Relaxed structures from a DFT study of interstitial Si inside the layer in free-standing monolayer MoSi2N4

They can include metastable forms and reference structures, such as a clean host or a free molecule. Learned potentials proposed many of the starting structures, and made any amorphous part.

A slab (Mo36N144Si73, charge -2), relaxed in HSE06:
253
Lattice="17.2989 0 0 -8.6494 14.9813 0 0 0 23" pbc="T T F"
N 15.851 0.836 7.943
N 1.517 0.881 7.874
N 0.009 3.41 7.885
N 8.645 13.227 7.874
N 5.701 13.269 7.885
N -5.767 13.317 7.988
N 4.348 0.834 8.062
N 7.215 0.834 8.071
N 10.095 0.83 8.071
N 12.976 0.823 8.056
N 5.771 3.331 8.075
N 8.655 3.328 8.071
N 11.541 3.324 8.071
N 14.424 3.332 8.056
N 2.895 3.354 8.057
N 4.327 5.833 8.071
N 7.211 5.824 8.072
N 10.095 5.821 8.071
N 12.977 5.823 8.071
N -1.445 5.852 8.052
N 1.444 5.855 8.055
N -2.889 8.33 8.067
N -0.007 8.336 8.061
N 2.877 8.326 8.066
N 5.761 8.317 8.071
N 8.65 8.317 8.075
N 11.535 8.315 8.071
N -4.327 10.821 8.066
N -1.45 10.824 8.065
N 1.427 10.819 8.061
N 4.3 10.803 8.055
N 7.191 10.797 8.057
N 10.101 10.798 8.061
N -2.885 13.318 8.066
N -0.009 13.318 8.067
N 2.859 13.307 8.052
Si 0.046 1.704 8.394
Si 7.197 14.088 8.394
Si 2.896 1.673 8.527
Si 14.435 1.653 8.545
Si -1.42 4.172 8.53
Si 1.434 4.178 8.535
Si 5.748 11.65 8.535
Si 8.648 11.636 8.526
Si 4.326 14.124 8.53
Si -7.278 14.189 8.51
Si 5.771 1.662 8.58
Si 8.655 1.662 8.578
Si 11.545 1.655 8.576
Si 4.326 4.168 8.579
Si 7.212 4.159 8.579
Si 10.1 4.156 8.577
Si 12.988 4.155 8.576
Si -2.883 6.665 8.574
Si -0.002 6.671 8.566
Si 2.882 6.665 8.575
Si 5.767 6.657 8.579
Si 8.653 6.656 8.579
Si 11.538 6.654 8.578
Si -4.33 9.163 8.575
Si -1.448 9.162 8.572
Si 1.435 9.159 8.571
Si 4.318 9.152 8.575
Si 7.203 9.15 8.579
Si 10.095 9.152 8.58
Si 2.871 11.647 8.566
Si -5.775 11.679 8.553
Si -2.893 11.658 8.573
Si -0.01 11.654 8.572
Si -4.352 14.142 8.553
Si -1.451 14.149 8.575
Si 1.436 14.145 8.574
N 0.009 2.01 10.086
N 6.913 13.967 10.086
N -7.073 14.071 10.208
N 2.887 1.666 10.281
N 5.771 1.663 10.31
N 8.654 1.663 10.308
N 11.544 1.658 10.306
N 14.435 1.653 10.285
N -1.437 4.199 10.275
N 1.45 4.199 10.281
N 4.328 4.167 10.309
N 7.213 4.16 10.309
N 10.099 4.157 10.308
N 12.985 4.155 10.306
N -2.883 6.666 10.305
N -0.001 6.675 10.3
N 2.885 6.666 10.306
N 5.77 6.656 10.309
N 8.653 6.654 10.309
N 11.536 6.654 10.308
N 4.319 9.149 10.306
N 7.204 9.149 10.309
N -4.326 9.157 10.307
N -1.445 9.161 10.303
N 1.437 9.158 10.303
N 10.095 9.151 10.31
N -5.763 11.65 10.296
N 2.868 11.644 10.299
N 5.738 11.625 10.28
N 8.649 11.647 10.281
N -2.885 11.653 10.306
N -0.006 11.652 10.303
N -4.322 14.147 10.296
N -1.444 14.148 10.307
N 1.435 14.144 10.305
N 4.294 14.125 10.275
Mo 17.119 0.104 10.365
Mo 2.886 0.007 11.529
Mo -1.41 2.536 11.506
Mo 1.459 2.522 11.513
Mo 4.322 2.497 11.534
Mo 7.211 2.495 11.538
Mo 10.102 2.491 11.536
Mo 12.997 2.484 11.531
Mo -2.87 4.998 11.533
Mo 0 5.01 11.53
Mo 2.878 5.003 11.533
Mo 5.769 4.992 11.538
Mo 8.655 4.99 11.539
Mo 11.543 4.987 11.536
Mo -4.324 7.492 11.537
Mo -1.441 7.499 11.535
Mo 1.441 7.498 11.535
Mo 4.325 7.49 11.538
Mo 7.21 7.489 11.538
Mo 10.094 7.488 11.538
Mo -5.763 9.994 11.538
Mo -2.885 9.989 11.537
Mo -0.004 9.99 11.536
Mo 2.876 9.985 11.535
Mo 5.755 9.987 11.533
Mo 8.648 9.989 11.534
Mo -4.331 12.488 11.537
Mo -1.444 12.485 11.537
Mo 1.434 12.48 11.535
Mo 4.31 12.476 11.53
Mo 7.194 12.456 11.513
Mo 10.086 12.477 11.529
Mo 5.748 14.934 11.506
Mo -2.888 14.975 11.538
Mo -0.001 14.979 11.537
Mo 2.886 14.967 11.533
Si -8.615 14.962 12.483
N 14.442 1.649 12.753
N 2.885 1.666 12.767
N 5.767 1.662 12.765
N 8.655 1.663 12.768
N 11.547 1.656 12.762
N -1.427 4.172 12.777
N 1.438 4.173 12.77
N 4.322 4.165 12.764
N 7.212 4.159 12.77
N 10.1 4.156 12.768
N 12.988 4.153 12.762
N -2.881 6.663 12.766
N 0 6.67 12.769
N 2.883 6.663 12.767
N 5.769 6.657 12.769
N 8.653 6.656 12.769
N 11.537 6.654 12.768
N -4.324 9.156 12.767
N -1.443 9.159 12.77
N 1.437 9.157 12.769
N 4.32 9.153 12.767
N 7.204 9.155 12.764
N 10.093 9.155 12.765
N 2.873 11.646 12.768
N 5.755 11.649 12.77
N 8.649 11.65 12.767
N -5.769 11.657 12.775
N -2.884 11.652 12.768
N -0.004 11.651 12.77
N -4.331 14.148 12.775
N -1.442 14.148 12.767
N 1.439 14.144 12.766
N 4.322 14.13 12.777
N 0.025 1.677 12.931
N -7.171 14.128 12.942
N 7.21 14.121 12.93
Si 2.882 1.662 14.5
Si 5.767 1.663 14.492
Si 8.654 1.663 14.496
Si 11.544 1.659 14.489
Si 14.431 1.655 14.478
Si -1.436 4.169 14.506
Si 1.441 4.171 14.501
Si 4.323 4.161 14.491
Si 7.21 4.16 14.498
Si 10.098 4.157 14.496
Si 12.985 4.154 14.49
Si -2.881 6.659 14.494
Si 0 6.664 14.497
Si 2.884 6.661 14.495
Si 5.767 6.657 14.497
Si 8.652 6.657 14.498
Si 11.536 6.654 14.496
Si -4.323 9.152 14.495
Si -1.442 9.156 14.499
Si 1.44 9.156 14.498
Si 4.322 9.153 14.495
Si 7.207 9.156 14.491
Si 10.093 9.155 14.492
Si -5.758 11.647 14.507
Si 2.879 11.649 14.497
Si 5.758 11.647 14.501
Si -2.88 11.65 14.496
Si -0.001 11.652 14.499
Si 8.651 11.654 14.5
Si -4.316 14.143 14.507
Si -1.438 14.149 14.495
Si 1.442 14.147 14.494
Si 4.321 14.14 14.506
Si 0.006 1.697 14.646
Si 7.183 14.127 14.645
Si -7.172 14.128 14.663
N 4.331 0.831 15.009
N 7.212 0.833 15.005
N 10.096 0.831 15.002
N 12.98 0.828 15.002
N 2.884 3.333 15.005
N 5.767 3.329 15.004
N 8.653 3.328 15.007
N 11.539 3.325 15.002
N 14.422 3.326 15.002
N -1.442 5.838 15.011
N 1.444 5.838 15.008
N 4.325 5.827 15.005
N 7.21 5.825 15.008
N 10.094 5.823 15.007
N 12.977 5.822 15.002
N -2.883 8.322 15.007
N -0.001 8.327 15.011
N 2.882 8.324 15.008
N 5.766 8.322 15.005
N 8.65 8.322 15.004
N 11.534 8.319 15.005
N -4.316 10.81 15.009
N -1.44 10.819 15.01
N 1.437 10.818 15.011
N 4.315 10.811 15.008
N 7.205 10.816 15.005
N 10.095 10.815 15.009
N -2.871 13.313 15.008
N 0.001 13.316 15.007
N 2.873 13.311 15.011
N 1.465 0.839 15.126
N 15.849 0.837 15.115
N 0.004 3.377 15.092
N -5.718 13.289 15.101
N 5.727 13.289 15.091
N 8.655 13.293 15.126

A slab (Mo36N144Si73, charge +2, net moment 2 μB), relaxed in rev-vdW-DF2:
253
Lattice="17.4158 0 0 -8.7079 15.0825 0 0 0 23" pbc="T T F"
N 1.451 0.806 7.917
N 4.431 0.789 7.886
N 15.89 0.792 7.885
N -0.021 3.356 7.944
N 7.278 0.828 8.035
N 10.159 0.835 8.042
N 13.04 0.829 8.033
N 2.903 3.346 7.983
N 5.806 3.345 8.035
N 8.707 3.35 8.042
N 14.504 3.347 8.03
N 11.607 3.35 8.041
N -1.453 5.871 8.038
N 1.449 5.925 7.954
N 4.35 5.865 8.041
N 7.254 5.863 8.042
N 10.158 5.865 8.039
N 13.061 5.865 8.041
N -2.903 8.379 8.045
N -0.003 8.391 8.045
N 2.905 8.389 8.045
N 5.804 8.376 8.045
N 8.707 8.377 8.04
N 11.61 8.377 8.04
N -4.352 10.888 8.043
N -1.449 10.889 8.045
N 1.452 10.892 8.043
N 4.352 10.888 8.045
N 7.254 10.888 8.042
N 10.159 10.89 8.039
N -5.797 13.398 8.03
N -2.884 13.388 8.036
N 0.006 13.4 8.04
N 2.897 13.4 8.039
N 5.788 13.389 8.034
N 8.699 13.398 8.028
Si -0.072 1.624 8.304
Si 2.975 1.609 8.312
Si 1.438 4.255 8.337
Si 5.832 1.661 8.503
Si 8.717 1.674 8.533
Si 11.602 1.675 8.532
Si 14.487 1.663 8.499
Si -1.475 4.197 8.512
Si 4.37 4.194 8.525
Si 7.261 4.189 8.531
Si 10.157 4.191 8.53
Si 13.052 4.19 8.529
Si -2.911 6.708 8.534
Si -0.012 6.727 8.526
Si 2.911 6.724 8.528
Si 5.809 6.705 8.535
Si 8.708 6.702 8.53
Si 11.607 6.703 8.53
Si -4.357 9.213 8.532
Si -1.456 9.221 8.538
Si 1.451 9.224 8.537
Si 4.357 9.22 8.538
Si 7.258 9.212 8.532
Si 10.158 9.213 8.529
Si -5.803 11.72 8.528
Si -2.897 11.719 8.535
Si 0.002 11.728 8.533
Si 2.901 11.728 8.533
Si 5.8 11.72 8.533
Si 8.705 11.72 8.527
Si -7.257 14.218 8.497
Si -4.329 14.222 8.501
Si -1.438 14.235 8.528
Si 1.452 14.241 8.531
Si 4.342 14.236 8.527
Si 7.233 14.225 8.498
N -0.216 1.533 10.077
N 3.131 1.516 10.087
N 1.442 4.401 10.174
N 5.817 1.669 10.261
N 8.71 1.678 10.281
N 11.61 1.678 10.28
N 14.505 1.671 10.258
Mo 1.462 2.485 10.282
N -1.448 4.19 10.264
N 4.348 4.187 10.273
N 7.252 4.189 10.28
N 10.158 4.192 10.279
N 13.065 4.19 10.278
N -2.901 6.703 10.282
N -0.001 6.715 10.28
N 2.901 6.711 10.28
N 5.802 6.7 10.283
N 8.706 6.703 10.279
N 11.61 6.704 10.279
N -4.356 9.217 10.28
N -1.453 9.217 10.285
N 1.452 9.219 10.285
N 4.356 9.216 10.285
N 7.258 9.216 10.28
N 10.159 9.218 10.278
N -5.808 11.735 10.277
N -2.904 11.729 10.282
N 0 11.73 10.281
N 2.904 11.73 10.281
N 5.808 11.73 10.281
N 8.711 11.736 10.276
N -4.34 14.237 10.262
N -1.447 14.242 10.277
N 1.452 14.245 10.279
N 4.352 14.243 10.276
N 7.247 14.242 10.259
N -7.255 14.257 10.255
Mo 2.922 0.003 11.504
Mo 5.811 -0.001 11.52
Mo 8.71 0 11.524
Mo 11.611 0.001 11.523
Mo 14.512 0.001 11.516
Mo 17.404 0.011 11.5
Mo 4.364 2.507 11.509
Mo 7.255 2.512 11.522
Mo 10.16 2.517 11.524
Mo 13.066 2.513 11.519
Mo 15.961 2.513 11.502
Mo -2.9 5.026 11.523
Mo -0.01 5.045 11.527
Mo 2.908 5.041 11.53
Mo 5.802 5.025 11.527
Mo 8.707 5.028 11.524
Mo 11.611 5.028 11.523
Mo -4.356 7.542 11.525
Mo -1.452 7.544 11.53
Mo 1.451 7.547 11.533
Mo 4.352 7.542 11.53
Mo 7.257 7.541 11.526
Mo 10.158 7.542 11.524
Mo -5.807 10.058 11.524
Mo -2.906 10.055 11.527
Mo -0.001 10.057 11.529
Mo 2.904 10.057 11.528
Mo 5.809 10.056 11.526
Mo 8.709 10.058 11.523
Mo -7.256 12.581 11.518
Mo -4.355 12.572 11.522
Mo -1.45 12.568 11.525
Mo 1.452 12.57 11.526
Mo 4.355 12.57 11.524
Mo 7.26 12.575 11.519
Si 1.457 2.526 12.516
N 5.796 1.672 12.771
N 8.708 1.678 12.766
N 11.614 1.679 12.764
N 14.529 1.675 12.766
N -1.439 4.182 12.769
N 4.342 4.179 12.773
N 7.253 4.188 12.768
N 10.159 4.192 12.769
N 13.066 4.189 12.765
N -2.903 6.701 12.769
N 0.004 6.703 12.782
N 2.897 6.702 12.783
N 5.804 6.701 12.771
N 8.707 6.704 12.77
N 11.61 6.704 12.77
N -4.358 9.218 12.77
N -1.454 9.219 12.771
N 1.452 9.221 12.775
N 4.357 9.219 12.771
N 7.26 9.218 12.77
N 10.159 9.22 12.769
N -5.81 11.74 12.765
N -2.906 11.733 12.767
N 0 11.733 12.772
N 2.905 11.733 12.771
N 5.811 11.735 12.765
N 8.713 11.741 12.764
N -1.45 14.245 12.768
N 1.453 14.247 12.769
N 4.356 14.247 12.766
N -7.254 14.28 12.756
N -4.356 14.259 12.769
N 7.263 14.264 12.765
N -0.016 1.675 12.925
N 2.925 1.67 12.929
N 1.45 4.217 12.936
Si 5.819 1.673 14.53
Si 8.714 1.679 14.515
Si 11.607 1.679 14.513
Si 14.502 1.674 14.525
Si -1.453 4.192 14.532
Si 4.356 4.191 14.534
Si 7.26 4.192 14.518
Si 10.16 4.193 14.518
Si 13.059 4.192 14.516
Si -2.906 6.707 14.52
Si -0.002 6.72 14.54
Si 2.906 6.72 14.541
Si 5.809 6.706 14.521
Si 8.709 6.705 14.52
Si 11.609 6.705 14.52
Si -4.357 9.218 14.52
Si -1.455 9.223 14.52
Si 1.452 9.227 14.524
Si 4.359 9.223 14.52
Si 7.26 9.218 14.519
Si 10.159 9.218 14.519
Si -5.806 11.731 14.515
Si -2.902 11.729 14.516
Si 0.001 11.734 14.521
Si 2.904 11.734 14.52
Si 5.807 11.73 14.514
Si 8.71 11.732 14.514
Si -4.343 14.24 14.528
Si -1.445 14.244 14.517
Si 1.453 14.247 14.518
Si 4.351 14.245 14.515
Si 7.249 14.241 14.524
Si -7.256 14.252 14.521
Si -0.037 1.658 14.69
Si 2.942 1.657 14.693
Si 1.451 4.236 14.7
N 7.267 0.838 15.003
N 10.161 0.841 15.003
N 13.055 0.839 15
N 5.808 3.351 15.006
N 8.709 3.354 15.005
N 11.611 3.354 15.003
N 14.512 3.352 15.003
N -1.452 5.868 15.008
N 4.355 5.868 15.01
N 7.257 5.866 15.007
N 10.159 5.867 15.008
N 13.062 5.866 15.006
N -2.904 8.381 15.007
N -0.003 8.393 15.011
N 2.907 8.393 15.011
N 5.808 8.381 15.007
N 8.709 8.381 15.008
N 11.61 8.381 15.008
N -4.356 10.896 15.003
N -1.452 10.896 15.006
N 1.453 10.899 15.011
N 4.358 10.897 15.005
N 7.26 10.896 15.002
N 10.16 10.897 15.004
N -5.805 13.412 14.997
N -2.897 13.403 15.002
N 0.003 13.409 15.008
N 2.903 13.409 15.007
N 5.803 13.404 14.999
N 8.709 13.412 14.995
N 1.452 0.828 15.109
N 4.398 0.815 15.089
N 15.923 0.816 15.085
N -0.013 3.361 15.115
N 2.916 3.36 15.115
N 1.451 5.918 15.098

A slab (Mo36N144Si73, charge +1, net moment 3 μB), relaxed in rev-vdW-DF2:
253
Lattice="17.4158 0 0 -8.7079 15.0825 0 0 0 23" pbc="T T F"
N 15.944 0.85 7.922
N 1.472 0.85 7.922
N 0 3.428 7.888
N -5.739 13.369 7.889
N 5.739 13.369 7.889
N 8.708 13.382 7.921
N 4.362 0.834 8.02
N 7.259 0.838 8.03
N 10.157 0.838 8.03
N 13.054 0.834 8.02
N 2.903 3.36 8.02
N 5.805 3.352 8.029
N 8.708 3.352 8.028
N 11.611 3.352 8.029
N 14.513 3.36 8.02
N -1.455 5.885 8.023
N 1.455 5.885 8.023
N 4.355 5.867 8.03
N 7.257 5.865 8.028
N 10.159 5.865 8.028
N 13.061 5.867 8.03
N -2.902 8.38 8.03
N 0 8.385 8.026
N 2.902 8.38 8.03
N 5.804 8.378 8.03
N 8.708 8.38 8.029
N 11.612 8.378 8.03
N -4.339 10.88 8.023
N -1.447 10.89 8.026
N 1.447 10.89 8.026
N 4.338 10.88 8.023
N 7.249 10.888 8.02
N 10.166 10.888 8.02
N -2.884 13.4 8.023
N 0 13.406 8.03
N 2.884 13.4 8.023
Si 0 1.748 8.33
Si -7.194 14.208 8.331
Si 7.194 14.208 8.331
Si 2.916 1.683 8.499
Si 5.81 1.676 8.524
Si 8.708 1.678 8.524
Si 11.605 1.676 8.524
Si 14.5 1.683 8.499
Si -1.452 4.213 8.498
Si 1.452 4.213 8.498
Si 4.357 4.194 8.524
Si 7.258 4.19 8.523
Si 10.158 4.19 8.523
Si 13.059 4.194 8.524
Si -2.906 6.709 8.526
Si 0 6.715 8.522
Si 2.906 6.709 8.526
Si 5.807 6.702 8.524
Si 8.708 6.702 8.523
Si 11.609 6.702 8.524
Si -4.35 9.211 8.526
Si -1.45 9.218 8.524
Si 1.45 9.218 8.524
Si 4.35 9.211 8.526
Si 7.254 9.212 8.524
Si 10.161 9.212 8.524
Si -5.786 11.719 8.498
Si -2.893 11.725 8.522
Si 0 11.73 8.524
Si 2.893 11.725 8.522
Si 5.786 11.719 8.498
Si 8.708 11.716 8.499
Si -4.334 14.234 8.498
Si -1.444 14.244 8.526
Si 1.444 14.244 8.526
Si 4.334 14.234 8.498
N 0 1.934 10.095
N -7.033 14.116 10.096
N 7.033 14.115 10.096
Mo 0 0.001 10.314
N 2.898 1.673 10.252
N 5.802 1.675 10.27
N 8.708 1.677 10.27
N 11.614 1.675 10.27
N 14.518 1.673 10.252
N -1.45 4.205 10.254
N 1.45 4.205 10.254
N 4.351 4.187 10.27
N 7.256 4.189 10.269
N 10.16 4.189 10.269
N 13.065 4.187 10.27
N -2.904 6.704 10.272
N 0 6.708 10.269
N 2.904 6.704 10.272
N 5.807 6.703 10.27
N 8.708 6.704 10.269
N 11.609 6.703 10.27
N -4.354 9.216 10.272
N -1.451 9.217 10.27
N 1.451 9.217 10.27
N 4.354 9.216 10.272
N 7.257 9.221 10.27
N 10.159 9.221 10.27
N -5.792 11.724 10.255
N -2.899 11.729 10.269
N 0 11.731 10.27
N 2.899 11.729 10.269
N 5.792 11.724 10.254
N 8.708 11.736 10.252
N -4.342 14.236 10.255
N -1.45 14.245 10.272
N 1.45 14.245 10.272
N 4.342 14.236 10.254
Mo 8.708 0.002 11.515
Mo -1.45 2.526 11.5
Mo 1.45 2.526 11.5
Mo 4.348 2.51 11.513
Mo 7.255 2.514 11.514
Mo 10.161 2.514 11.514
Mo 13.068 2.51 11.513
Mo -2.899 5.027 11.514
Mo 0 5.033 11.513
Mo 2.899 5.027 11.514
Mo 5.804 5.026 11.514
Mo 8.708 5.027 11.515
Mo 11.611 5.026 11.514
Mo -1.452 7.543 11.515
Mo 1.452 7.543 11.515
Mo 4.356 7.54 11.515
Mo 7.257 7.543 11.514
Mo 10.159 7.543 11.514
Mo 13.06 7.54 11.515
Mo -5.803 10.059 11.514
Mo -2.901 10.054 11.515
Mo 0 10.055 11.516
Mo 2.901 10.054 11.515
Mo 5.803 10.059 11.514
Mo 8.708 10.062 11.513
Mo -7.245 12.564 11.5
Mo -4.349 12.566 11.513
Mo -1.45 12.568 11.515
Mo 1.45 12.568 11.515
Mo 4.349 12.566 11.513
Mo 7.245 12.564 11.5
Mo -5.796 15.075 11.5
Mo -2.905 15.079 11.514
Mo 2.905 15.079 11.514
Mo 5.796 15.075 11.5
Si 0 0 12.518
N 2.887 1.667 12.756
N 5.8 1.674 12.757
N 8.708 1.678 12.759
N 11.616 1.674 12.757
N 14.529 1.667 12.756
N -1.443 4.185 12.764
N 1.443 4.185 12.764
N 4.35 4.186 12.757
N 7.256 4.189 12.76
N 10.16 4.189 12.76
N 13.066 4.186 12.757
N -2.904 6.703 12.758
N 0 6.706 12.76
N 2.904 6.703 12.758
N 5.807 6.702 12.759
N 8.708 6.704 12.76
N 11.609 6.702 12.759
N -4.355 9.217 12.758
N -1.451 9.217 12.761
N 1.451 9.217 12.761
N 4.355 9.217 12.758
N 7.258 9.222 12.757
N 10.158 9.222 12.757
N -5.805 11.741 12.764
N -2.901 11.73 12.76
N 0 11.731 12.761
N 2.901 11.73 12.76
N 5.805 11.741 12.764
N 8.708 11.749 12.756
N -4.362 14.239 12.764
N -1.451 14.246 12.758
N 1.451 14.246 12.758
N 4.362 14.239 12.764
N 0 1.701 12.926
N -7.235 14.232 12.926
N 7.235 14.232 12.926
Si 2.901 1.675 14.513
Si 5.806 1.676 14.503
Si 8.708 1.678 14.506
Si 11.61 1.676 14.503
Si 14.515 1.675 14.513
Si -1.452 4.202 14.517
Si 1.452 4.202 14.517
Si 4.355 4.19 14.503
Si 7.257 4.19 14.506
Si 10.159 4.19 14.506
Si 13.061 4.19 14.503
Si -2.906 6.706 14.504
Si 0 6.709 14.506
Si 2.906 6.706 14.503
Si 5.807 6.702 14.506
Si 8.708 6.703 14.507
Si 11.609 6.702 14.506
Si -4.353 9.213 14.503
Si -1.451 9.217 14.507
Si 1.451 9.217 14.507
Si 4.353 9.213 14.503
Si 7.257 9.216 14.503
Si 10.159 9.216 14.503
Si -5.795 11.724 14.517
Si -2.897 11.728 14.506
Si 0 11.731 14.507
Si 2.897 11.728 14.506
Si 5.795 11.724 14.517
Si 8.708 11.733 14.513
Si -4.343 14.239 14.517
Si -1.447 14.246 14.504
Si 1.447 14.246 14.503
Si 4.343 14.239 14.517
Si 0 1.719 14.681
Si -7.219 14.223 14.681
Si 7.219 14.223 14.681
N 4.354 0.836 14.998
N 7.256 0.839 14.998
N 10.16 0.839 14.998
N 13.062 0.836 14.998
N 2.901 3.353 14.998
N 5.804 3.351 14.998
N 8.708 3.352 15.001
N 11.612 3.351 14.998
N 14.514 3.353 14.998
N -1.454 5.875 14.999
N 1.454 5.875 14.999
N 4.355 5.865 14.998
N 7.257 5.865 15.001
N 10.159 5.865 15.001
N 13.061 5.865 14.998
N -2.903 8.379 14.999
N 0 8.382 15.003
N 2.903 8.379 14.999
N 5.806 8.379 14.998
N 8.708 8.38 14.998
N 11.61 8.379 14.998
N -4.347 10.885 14.999
N -1.449 10.892 15.003
N 1.449 10.892 15.003
N 4.347 10.885 14.999
N 7.255 10.893 14.998
N 10.161 10.893 14.998
N -2.893 13.404 14.999
N 0 13.407 14.999
N 2.893 13.404 14.999
N 1.465 0.846 15.112
N 15.951 0.846 15.112
N 0 3.404 15.088
N -5.76 13.381 15.088
N 5.76 13.381 15.088
N 8.708 13.391 15.112
